Relaxed structures: Pnma Ni3B(010) on R-3m Sb2Te3(0001)

3 cells of Ni3B(010) on 4 of Sb2Te3(0001), with [001] along [1-210]; the film is strained by −1.1% and −3.8% in the plane and +3.0% along its normal. The learned potential PET-MAD placed the film on the substrate, for up to three pairs of terminations. DFT then relaxed up to 6 Å on each side of the interface, with the rest of the substrate held and the rest of the film rigid, and the same atoms of each slab alone.

The strained slab of Pnma Ni3B(010) alone (24 B and 72 Ni atoms), relaxed in r2SCAN+rVV10:
96
Lattice="4.2821 0 0 0 14.8335 0 0 0 25.6" pbc="T T F"
Ni 3.946 1.007 6.79
Ni 0.303 3.479 6.79
Ni 3.947 5.953 6.79
Ni 0.302 8.424 6.79
Ni 3.946 10.896 6.79
Ni 0.302 13.368 6.79
Ni 1.796 0.292 7.387
Ni 2.454 2.765 7.387
Ni 1.796 5.237 7.387
Ni 2.452 7.709 7.386
Ni 1.795 10.181 7.387
Ni 2.452 12.654 7.386
B 2.905 1.33 8.682
B 1.346 3.803 8.682
B 2.905 6.275 8.681
B 1.345 8.747 8.683
B 2.904 11.22 8.681
B 1.345 13.691 8.683
Ni 0.503 2.005 8.751
Ni 3.748 4.478 8.751
Ni 0.503 6.949 8.752
Ni 3.748 9.422 8.751
Ni 0.503 11.894 8.751
Ni 3.748 14.367 8.751
Ni 1.741 0.303 9.986
Ni 2.51 2.775 9.986
Ni 1.742 5.247 9.986
Ni 2.51 7.72 9.986
Ni 1.742 10.192 9.986
Ni 2.51 12.664 9.986
Ni 3.88 0.982 10.82
Ni 0.372 3.454 10.82
Ni 3.88 5.926 10.82
Ni 0.372 8.399 10.82
Ni 3.88 10.871 10.82
Ni 0.372 13.343 10.82
Ni 1.632 1.744 12.085
B 3.483 2.446 12.084
Ni 2.62 4.218 12.085
B 0.77 4.919 12.083
Ni 1.632 6.689 12.085
B 3.483 7.391 12.084
Ni 2.62 9.162 12.085
B 0.77 9.863 12.083
Ni 1.632 11.633 12.085
B 3.483 12.335 12.084
Ni 2.62 14.107 12.085
B 0.77 14.808 12.083
Ni 3.87 0.979 13.349
Ni 0.382 3.451 13.349
Ni 3.87 5.924 13.349
Ni 0.382 8.396 13.349
Ni 3.87 10.868 13.349
Ni 0.382 13.34 13.349
Ni 1.728 0.328 14.186
Ni 2.523 2.8 14.185
Ni 1.728 5.273 14.186
Ni 2.523 7.745 14.185
Ni 1.728 10.217 14.186
Ni 2.523 12.69 14.185
B 2.918 1.327 15.433
B 1.332 3.8 15.431
B 2.918 6.272 15.433
B 1.332 8.744 15.431
B 2.918 11.216 15.433
B 1.332 13.689 15.431
Ni 0.474 2.027 15.451
Ni 3.777 4.501 15.45
Ni 0.474 6.972 15.451
Ni 3.777 9.445 15.45
Ni 0.474 11.916 15.451
Ni 3.777 14.39 15.45
Ni 1.719 0.315 16.688
Ni 2.531 2.788 16.688
Ni 1.719 5.259 16.688
Ni 2.531 7.732 16.688
Ni 1.719 10.204 16.688
Ni 2.531 12.677 16.688
Ni 3.857 0.956 17.594
Ni 0.393 3.428 17.594
Ni 3.857 5.901 17.594
Ni 0.393 8.373 17.594
Ni 3.857 10.845 17.594
Ni 0.393 13.317 17.594
B 3.376 2.456 18.634
B 0.875 4.928 18.631
B 3.376 7.4 18.634
B 0.875 9.872 18.631
B 3.376 12.345 18.634
B 0.875 14.817 18.631
Ni 1.589 1.759 18.787
Ni 2.661 4.231 18.787
Ni 1.589 6.703 18.787
Ni 2.661 9.175 18.787
Ni 1.589 11.648 18.787
Ni 2.661 14.12 18.787

The interface (24 B, 72 Ni, 24 Sb and 36 Te atoms), relaxed in r2SCAN+rVV10:
156
Lattice="4.2821 0 0 0 14.8335 0 0 0 56" pbc="T T F"
Te 0.005 0 6.74
Te 2.146 3.709 6.74
Te 0.005 7.417 6.74
Te 2.146 11.125 6.74
Sb 2.145 1.239 8.432
Sb 0.004 4.948 8.432
Sb 2.145 8.656 8.432
Sb 0.004 12.364 8.432
Te 0.002 2.474 10.404
Te 2.143 6.183 10.404
Te 0.002 9.891 10.404
Te 2.143 13.6 10.404
Sb 0 0 12.371
Sb 2.141 3.708 12.371
Sb 0 7.417 12.371
Sb 2.141 11.125 12.371
Te 2.141 1.236 14.072
Te 0 4.944 14.072
Te 2.141 8.653 14.072
Te 0 12.361 14.072
Te 0 2.472 17.101
Te 2.141 6.181 17.101
Te 0 9.889 17.101
Te 2.141 13.597 17.101
Sb 0 0 18.803
Sb 2.141 3.708 18.803
Sb 0 7.417 18.803
Sb 2.141 11.125 18.803
Te 2.141 1.236 20.776
Te 0 4.944 20.776
Te 2.141 8.653 20.776
Te 0 12.361 20.776
Sb 0 2.472 22.75
Sb 2.141 6.181 22.75
Sb 0 9.889 22.75
Sb 2.141 13.597 22.75
Te 0 0 24.451
Te 2.141 3.708 24.451
Te 0 7.417 24.451
Te 2.141 11.125 24.451
Te 2.141 1.236 27.48
Te 0 4.944 27.48
Te 2.141 8.653 27.48
Te 0 12.361 27.48
Sb 0 2.472 29.181
Sb 2.141 6.181 29.181
Sb 0 9.889 29.181
Sb 2.141 13.597 29.181
Te 2.166 3.622 31.127
Te 2.118 11.04 31.127
Te 0.003 0.029 31.17
Te 0 7.443 31.17
Sb 4.257 5.046 32.706
Sb 0.009 12.466 32.701
Sb 2.118 1.482 34.461
Sb 2.26 8.91 34.455
Te 2.179 6.117 34.658
Te 2.105 13.517 34.662
Te 0.223 3.401 35.707
Te 4.149 10.824 35.714
Ni 1.827 0.092 36.764
Ni 2.482 2.53 36.774
Ni 2.547 7.508 36.759
Ni 1.891 9.948 36.771
Ni 1.77 5.043 36.863
Ni 2.602 12.462 36.865
Ni 0.51 1.811 38.022
Ni 3.865 9.227 38.019
B 2.955 1.096 38.078
Ni 3.826 4.286 38.069
B 2.99 6.08 38.096
Ni 0.53 6.763 38.071
B 1.421 8.512 38.075
Ni 0.547 11.703 38.073
B 1.383 13.496 38.102
Ni 3.844 14.18 38.073
B 1.417 3.602 38.221
B 2.957 11.018 38.22
Ni 1.779 0.133 39.32
Ni 2.601 2.565 39.342
Ni 2.596 7.549 39.318
Ni 1.774 9.98 39.341
Ni 1.813 5.101 39.361
Ni 2.563 12.517 39.362
Ni 3.934 0.778 40.168
Ni 0.46 3.267 40.17
Ni 3.95 5.738 40.169
Ni 0.441 8.194 40.167
Ni 3.914 10.683 40.17
Ni 0.426 13.155 40.17
Ni 1.69 1.558 41.441
B 3.55 2.247 41.428
Ni 2.699 4.032 41.435
B 0.841 4.725 41.444
Ni 1.696 6.51 41.444
B 3.544 7.196 41.439
Ni 2.686 8.974 41.441
B 0.825 9.663 41.428
Ni 1.677 11.447 41.435
B 3.534 12.141 41.443
Ni 2.68 13.926 41.444
B 0.831 14.613 41.44
Ni 3.932 0.781 42.7
Ni 0.444 3.252 42.7
Ni 3.932 5.725 42.7
Ni 0.444 8.197 42.7
Ni 3.932 10.67 42.7
Ni 0.444 13.141 42.7
Ni 1.79 0.13 43.537
Ni 2.584 2.602 43.537
Ni 1.79 5.074 43.537
Ni 2.584 7.546 43.537
Ni 1.79 10.019 43.537
Ni 2.584 12.491 43.537
B 2.976 1.132 44.797
Ni 0.542 1.829 44.782
B 1.397 3.604 44.796
Ni 3.833 4.301 44.782
B 2.976 6.076 44.797
Ni 0.542 6.773 44.782
B 1.397 8.549 44.796
Ni 3.833 9.246 44.782
B 2.976 11.021 44.797
Ni 0.542 11.717 44.782
B 1.397 13.493 44.796
Ni 3.833 14.19 44.782
Ni 1.79 0.131 46.058
Ni 2.583 2.603 46.058
Ni 1.79 5.075 46.058
Ni 2.583 7.548 46.058
Ni 1.79 10.02 46.058
Ni 2.583 12.492 46.058
Ni 3.927 0.786 46.848
Ni 0.446 3.257 46.849
Ni 3.927 5.73 46.848
Ni 0.446 8.201 46.849
Ni 3.927 10.675 46.848
Ni 0.446 13.146 46.849
B 3.546 2.271 48.104
B 0.822 4.74 48.107
B 3.546 7.215 48.104
B 0.822 9.685 48.107
B 3.546 12.159 48.104
B 0.822 14.629 48.107
Ni 1.719 1.562 48.179
Ni 2.651 4.037 48.181
Ni 1.719 6.506 48.179
Ni 2.651 8.981 48.181
Ni 1.719 11.451 48.179
Ni 2.651 13.926 48.181
Ni 3.942 0.801 49.308
Ni 0.425 3.27 49.309
Ni 3.942 5.746 49.308
Ni 0.425 8.215 49.309
Ni 3.942 10.69 49.308
Ni 0.425 13.159 49.309

The strained slab of Pnma Ni3B(010) alone (24 B and 72 Ni atoms), relaxed in r2SCAN+rVV10:
96
Lattice="4.2821 0 0 0 14.8335 0 0 0 25.6" pbc="T T F"
Ni 1.799 0.07 6.574
Ni 2.579 2.543 6.574
Ni 1.799 5.014 6.574
Ni 2.579 7.488 6.574
Ni 1.8 9.96 6.574
Ni 2.579 12.432 6.575
Ni 0.523 1.784 7.728
Ni 3.856 4.257 7.727
Ni 0.523 6.729 7.728
Ni 3.857 9.201 7.727
Ni 0.522 11.674 7.728
Ni 3.856 14.146 7.727
B 2.97 1.08 7.778
B 1.409 3.552 7.78
B 2.97 6.025 7.778
B 1.409 8.497 7.779
B 2.97 10.969 7.779
B 1.408 13.441 7.78
Ni 1.805 0.088 9.053
Ni 2.576 2.56 9.052
Ni 1.805 5.032 9.053
Ni 2.576 7.504 9.052
Ni 1.804 9.977 9.053
Ni 2.576 12.449 9.052
Ni 3.946 0.758 9.848
Ni 0.435 3.231 9.848
Ni 3.946 5.703 9.848
Ni 0.434 8.175 9.848
Ni 3.946 10.648 9.848
Ni 0.435 13.12 9.848
Ni 1.69 1.53 11.125
B 3.546 2.221 11.123
Ni 2.691 4.002 11.126
B 0.835 4.693 11.123
Ni 1.69 6.475 11.125
B 3.545 7.165 11.123
Ni 2.69 8.947 11.126
B 0.835 9.637 11.123
Ni 1.69 11.419 11.125
B 3.545 12.11 11.123
Ni 2.691 13.891 11.126
B 0.835 14.582 11.123
Ni 3.935 0.751 12.383
Ni 0.447 3.223 12.383
Ni 3.935 5.696 12.383
Ni 0.447 8.168 12.383
Ni 3.935 10.64 12.383
Ni 0.447 13.112 12.383
Ni 1.793 0.1 13.219
Ni 2.588 2.572 13.219
Ni 1.793 5.045 13.219
Ni 2.588 7.517 13.219
Ni 1.793 9.989 13.219
Ni 2.588 12.462 13.219
B 2.979 1.102 14.479
Ni 0.545 1.799 14.465
B 1.4 3.575 14.479
Ni 3.836 4.272 14.464
B 2.979 6.047 14.479
Ni 0.545 6.744 14.465
B 1.4 8.519 14.479
Ni 3.836 9.216 14.464
B 2.979 10.991 14.479
Ni 0.545 11.688 14.465
B 1.4 13.464 14.479
Ni 3.836 14.161 14.464
Ni 1.793 0.101 15.74
Ni 2.586 2.574 15.74
Ni 1.793 5.046 15.74
Ni 2.586 7.518 15.74
Ni 1.793 9.99 15.74
Ni 2.586 12.463 15.74
Ni 3.93 0.756 16.531
Ni 0.449 3.228 16.531
Ni 3.93 5.701 16.531
Ni 0.449 8.172 16.531
Ni 3.93 10.645 16.531
Ni 0.449 13.117 16.531
B 3.549 2.241 17.786
B 0.825 4.711 17.79
B 3.549 7.186 17.786
B 0.825 9.655 17.79
B 3.549 12.13 17.786
B 0.825 14.6 17.79
Ni 1.722 1.532 17.861
Ni 2.654 4.007 17.863
Ni 1.722 6.477 17.861
Ni 2.654 8.952 17.863
Ni 1.722 11.421 17.861
Ni 2.654 13.896 17.863
Ni 3.945 0.772 18.99
Ni 0.428 3.241 18.991
Ni 3.945 5.716 18.99
Ni 0.428 8.185 18.991
Ni 3.945 10.661 18.99
Ni 0.428 13.13 18.991

The interface (24 B, 72 Ni, 24 Sb and 36 Te atoms), relaxed in r2SCAN+rVV10:
156
Lattice="4.2821 0 0 0 14.8335 0 0 0 56" pbc="T T F"
Te 0.005 0 6.785
Te 2.146 3.709 6.785
Te 0.005 7.417 6.785
Te 2.146 11.125 6.785
Sb 2.145 1.239 8.476
Sb 0.004 4.948 8.476
Sb 2.145 8.656 8.476
Sb 0.004 12.364 8.476
Te 0.002 2.474 10.448
Te 2.143 6.183 10.448
Te 0.002 9.891 10.448
Te 2.143 13.6 10.448
Sb 0 0 12.416
Sb 2.141 3.708 12.416
Sb 0 7.417 12.416
Sb 2.141 11.125 12.416
Te 2.141 1.236 14.117
Te 0 4.944 14.117
Te 2.141 8.653 14.117
Te 0 12.361 14.117
Te 0 2.472 17.146
Te 2.141 6.181 17.146
Te 0 9.889 17.146
Te 2.141 13.597 17.146
Sb 0 0 18.847
Sb 2.141 3.708 18.847
Sb 0 7.417 18.847
Sb 2.141 11.125 18.847
Te 2.141 1.236 20.821
Te 0 4.944 20.821
Te 2.141 8.653 20.821
Te 0 12.361 20.821
Sb 0 2.472 22.795
Sb 2.141 6.181 22.795
Sb 0 9.889 22.795
Sb 2.141 13.597 22.795
Te 0 0 24.496
Te 2.141 3.708 24.496
Te 0 7.417 24.496
Te 2.141 11.125 24.496
Te 2.141 1.236 27.525
Te 0 4.944 27.525
Te 2.141 8.653 27.525
Te 0 12.361 27.525
Sb 0 2.472 29.226
Sb 2.141 6.181 29.226
Sb 0 9.889 29.226
Sb 2.141 13.597 29.226
Te 4.262 0.001 31.217
Te 2.217 3.725 31.192
Te 0.01 7.418 31.215
Te 2.056 11.145 31.194
Sb 4.266 4.975 33.076
Sb 0.001 12.396 33.076
Sb 1.942 1.224 33.283
Sb 2.322 8.645 33.278
Te 2.342 6.206 34.904
Te 1.921 13.623 34.915
Te 4.189 2.482 35.026
Te 0.066 9.9 35.025
Ni 3.716 1.23 37.206
Ni 0.516 3.685 37.209
Ni 3.602 6.192 37.162
Ni 0.495 8.647 37.206
Ni 3.695 11.1 37.205
Ni 0.61 13.609 37.16
B 1.146 6.832 37.444
B 3.065 14.249 37.442
B 1.226 1.895 37.524
B 2.991 4.388 37.487
B 2.984 9.31 37.523
B 1.218 11.806 37.487
Ni 1.772 0.401 38.512
Ni 2.509 2.888 38.524
Ni 1.673 5.351 38.516
Ni 2.438 7.819 38.513
Ni 1.703 10.306 38.523
Ni 2.536 12.768 38.516
Ni 0.368 2.208 39.394
Ni 3.836 4.703 39.37
Ni 0.3 7.16 39.361
Ni 3.843 9.625 39.393
Ni 0.373 12.118 39.37
Ni 3.909 14.577 39.359
Ni 2.621 1.449 40.634
Ni 1.591 3.929 40.638
B 0.743 5.716 40.648
Ni 2.59 6.401 40.635
Ni 1.587 8.866 40.634
Ni 2.617 11.346 40.638
B 3.465 13.133 40.646
Ni 1.618 13.817 40.634
B 0.768 0.768 40.68
B 3.45 3.244 40.652
B 3.439 8.185 40.678
B 0.757 10.661 40.653
Ni 0.351 2.242 41.918
Ni 3.848 4.715 41.907
Ni 0.35 7.178 41.907
Ni 3.855 9.659 41.917
Ni 0.359 12.132 41.907
Ni 3.856 14.595 41.907
Ni 1.706 0.434 42.738
Ni 2.5 2.907 42.737
Ni 1.706 5.379 42.738
Ni 2.5 7.851 42.737
Ni 1.706 10.323 42.738
Ni 2.5 12.796 42.737
Ni 3.752 1.2 44.003
B 1.321 1.902 44.003
Ni 0.455 3.673 44.003
B 2.886 4.374 44.004
Ni 3.752 6.144 44.003
B 1.321 6.846 44.003
Ni 0.455 8.617 44.003
B 2.886 9.319 44.004
Ni 3.752 11.089 44.003
B 1.321 11.791 44.003
Ni 0.455 13.562 44.003
B 2.886 14.263 44.004
Ni 1.706 0.431 45.262
Ni 2.499 2.903 45.262
Ni 1.706 5.375 45.262
Ni 2.499 7.847 45.262
Ni 1.706 10.32 45.262
Ni 2.499 12.792 45.262
Ni 0.357 2.244 46.088
Ni 3.85 4.715 46.087
Ni 0.357 7.189 46.088
Ni 3.85 9.66 46.087
Ni 0.357 12.133 46.088
Ni 3.85 14.604 46.087
Ni 2.623 1.467 47.321
Ni 1.583 3.942 47.32
Ni 2.623 6.412 47.321
Ni 1.583 8.886 47.32
Ni 2.623 11.356 47.321
Ni 1.583 13.831 47.32
B 0.738 0.794 47.385
B 3.463 3.265 47.382
B 0.738 5.738 47.385
B 3.463 8.209 47.382
B 0.738 10.683 47.385
B 3.463 13.154 47.382
Ni 0.288 2.23 48.683
Ni 3.915 4.7 48.684
Ni 0.288 7.175 48.683
Ni 3.915 9.645 48.684
Ni 0.288 12.119 48.683
Ni 3.915 14.589 48.684
Ni 1.782 0.472 49.271
Ni 2.419 2.945 49.271
Ni 1.782 5.417 49.271
Ni 2.419 7.889 49.271
Ni 1.782 10.361 49.271
Ni 2.419 12.834 49.271

The strained slab of Pnma Ni3B(010) alone (24 B and 72 Ni atoms), relaxed in r2SCAN+rVV10:
96
Lattice="4.2821 0 0 0 14.8335 0 0 0 25.6" pbc="T T F"
Ni 3.687 1.221 6.811
Ni 0.501 3.693 6.811
Ni 3.687 6.165 6.811
Ni 0.501 8.638 6.811
Ni 3.687 11.11 6.811
Ni 0.501 13.582 6.811
B 1.201 1.899 6.938
B 2.988 4.371 6.938
B 1.201 6.844 6.938
B 2.988 9.316 6.938
B 1.201 11.788 6.938
B 2.988 14.26 6.938
Ni 1.69 0.405 7.991
Ni 2.499 2.877 7.991
Ni 1.69 5.349 7.991
Ni 2.499 7.821 7.991
Ni 1.69 10.293 7.991
Ni 2.499 12.766 7.991
Ni 0.358 2.224 8.902
Ni 3.83 4.697 8.902
Ni 0.358 7.169 8.902
Ni 3.83 9.641 8.902
Ni 0.358 12.113 8.902
Ni 3.83 14.585 8.902
Ni 2.595 1.458 10.136
Ni 1.593 3.93 10.136
Ni 2.595 6.402 10.136
Ni 1.593 8.875 10.136
Ni 2.595 11.347 10.136
Ni 1.593 13.819 10.136
B 0.744 0.769 10.172
B 3.445 3.241 10.172
B 0.744 5.713 10.172
B 3.445 8.185 10.172
B 0.744 10.658 10.172
B 3.445 13.13 10.172
Ni 0.346 2.24 11.427
Ni 3.843 4.712 11.427
Ni 0.346 7.184 11.427
Ni 3.843 9.657 11.427
Ni 0.346 12.129 11.427
Ni 3.843 14.601 11.427
Ni 1.697 0.432 12.246
Ni 2.492 2.904 12.245
Ni 1.697 5.376 12.246
Ni 2.492 7.849 12.245
Ni 1.697 10.321 12.246
Ni 2.492 12.793 12.245
Ni 3.744 1.197 13.511
B 1.312 1.899 13.511
Ni 0.447 3.67 13.511
B 2.877 4.372 13.512
Ni 3.744 6.141 13.511
B 1.312 6.844 13.511
Ni 0.447 8.614 13.511
B 2.877 9.316 13.512
Ni 3.744 11.086 13.511
B 1.312 11.788 13.511
Ni 0.447 13.559 13.511
B 2.877 14.261 13.512
Ni 1.698 0.428 14.77
Ni 2.49 2.9 14.77
Ni 1.698 5.373 14.77
Ni 2.49 7.845 14.77
Ni 1.698 10.317 14.77
Ni 2.49 12.789 14.77
Ni 0.348 2.242 15.596
Ni 3.841 4.713 15.595
Ni 0.348 7.186 15.596
Ni 3.841 9.657 15.595
Ni 0.348 12.131 15.596
Ni 3.841 14.602 15.595
Ni 2.615 1.465 16.829
Ni 1.574 3.939 16.828
Ni 2.615 6.409 16.829
Ni 1.574 8.884 16.828
Ni 2.615 11.354 16.829
Ni 1.574 13.828 16.828
B 0.73 0.791 16.893
B 3.454 3.262 16.89
B 0.73 5.736 16.893
B 3.454 8.207 16.89
B 0.73 10.68 16.893
B 3.454 13.151 16.89
Ni 0.279 2.228 18.191
Ni 3.906 4.698 18.192
Ni 0.279 7.172 18.191
Ni 3.906 9.642 18.192
Ni 0.279 12.117 18.191
Ni 3.906 14.587 18.192
Ni 1.774 0.47 18.779
Ni 2.41 2.942 18.779
Ni 1.774 5.414 18.779
Ni 2.41 7.887 18.779
Ni 1.774 10.359 18.779
Ni 2.41 12.831 18.779
